Relaxed structures: R-3c AlF3(10-14) on P3121 GeO2(10-11)

2 cells of AlF3(10-14) on 2 of GeO2(10-11), with [1-210] along [1-210]; the film is strained by +2.8% and +2.2% in the plane and −0.9% along its normal. The learned potential PET-MAD placed the film on the substrate, for up to three pairs of terminations. DFT then relaxed up to 6 Å on each side of the interface, with the rest of the substrate held and the rest of the film rigid, and the same atoms of each slab alone.

The strained slab of R-3c AlF3(10-14) alone (32 Al and 96 F atoms), relaxed in r2SCAN+rVV10:
128
Lattice="4.9275 0 0 0 14.1621 0 0 0 33.6" pbc="T T F"
F 0.679 3.1 6.684
F 1.912 6.64 6.682
F 0.671 10.179 6.687
F 1.912 13.723 6.685
Al 1.275 3.251 8.2
Al 1.322 6.791 8.201
Al 1.274 10.332 8.201
Al 1.321 13.873 8.204
F 1.695 1.484 8.337
F 0.899 5.023 8.331
F 1.693 8.564 8.336
F 0.902 12.105 8.329
F 4.709 0.046 9.043
F 2.815 3.587 9.039
F 4.713 7.129 9.043
F 2.813 10.67 9.042
F 0.242 2.999 9.608
F 2.355 6.538 9.609
F 0.243 10.076 9.612
F 2.354 13.617 9.612
F 3.359 1.595 10.619
Al 3.74 3.372 10.591
F 4.169 5.136 10.614
Al 3.784 6.913 10.592
F 3.357 8.678 10.616
Al 3.74 10.454 10.591
F 4.163 12.217 10.614
Al 3.782 13.994 10.594
F 0.336 7.251 11.549
F 0.326 0.172 11.557
F 2.269 3.712 11.557
F 2.266 10.792 11.554
F 4.745 3.147 12.077
F 2.774 6.694 12.076
F 4.748 10.228 12.074
F 2.775 13.766 12.077
F 1.715 1.721 13.052
Al 1.297 3.49 13.055
F 0.879 5.261 13.055
Al 1.297 7.032 13.055
F 1.715 8.802 13.052
Al 1.297 10.571 13.055
F 0.879 12.342 13.055
Al 1.297 14.113 13.055
F 4.764 0.321 14.05
F 2.757 3.859 14.05
F 4.764 7.402 14.05
F 2.757 10.94 14.05
F 0.292 3.267 14.529
F 2.301 6.809 14.529
F 0.292 10.348 14.529
F 2.301 13.89 14.529
Al 3.76 0.096 15.525
F 3.343 1.866 15.525
Al 3.761 3.637 15.525
F 4.179 5.407 15.523
Al 3.76 7.177 15.525
F 3.343 8.947 15.525
Al 3.761 10.718 15.525
F 4.179 12.488 15.523
F 0.293 0.465 16.521
F 2.3 4.007 16.521
F 0.293 7.546 16.521
F 2.3 11.088 16.521
F 4.765 3.415 17
F 2.756 6.953 17
F 4.765 10.496 17
F 2.756 14.034 17
Al 1.297 0.243 17.996
F 1.715 2.012 17.994
Al 1.297 3.782 17.996
F 0.879 5.552 17.996
Al 1.297 7.324 17.996
F 1.715 9.094 17.994
Al 1.297 10.863 17.996
F 0.879 12.633 17.996
F 4.764 0.613 18.992
F 2.757 4.151 18.992
F 4.764 7.694 18.992
F 2.757 11.232 18.992
F 2.301 0.02 19.471
F 0.292 3.558 19.471
F 2.301 7.101 19.471
F 0.292 10.639 19.471
Al 3.76 0.387 20.467
F 3.343 2.158 20.467
Al 3.761 3.929 20.467
F 4.179 5.699 20.464
Al 3.76 7.468 20.467
F 3.343 9.239 20.467
Al 3.761 11.01 20.467
F 4.179 12.78 20.464
F 0.3 0.732 21.47
F 2.281 4.275 21.462
F 0.3 7.813 21.47
F 2.281 11.357 21.462
F 2.779 0.174 21.968
F 4.749 3.69 21.968
F 2.779 7.255 21.968
F 4.749 10.771 21.968
Al 1.311 0.501 22.944
F 1.719 2.277 22.94
Al 1.287 4.038 22.944
F 0.888 5.816 22.92
Al 1.311 7.582 22.944
F 1.719 9.358 22.94
Al 1.287 11.12 22.944
F 0.888 12.897 22.92
F 2.731 4.395 23.929
F 2.731 11.476 23.929
F 4.828 0.878 23.975
F 4.828 7.959 23.975
F 2.25 0.25 24.475
F 0.348 3.814 24.481
F 2.25 7.331 24.475
F 0.348 10.895 24.481
F 3.383 2.371 25.242
F 4.17 5.907 25.217
F 3.383 9.452 25.242
F 4.17 12.988 25.217
Al 3.754 0.589 25.369
Al 3.751 4.141 25.352
Al 3.754 7.67 25.369
Al 3.751 11.222 25.352
F 3.176 4.277 26.895
F 3.176 11.358 26.895
F 4.025 0.646 26.987
F 4.025 7.727 26.987
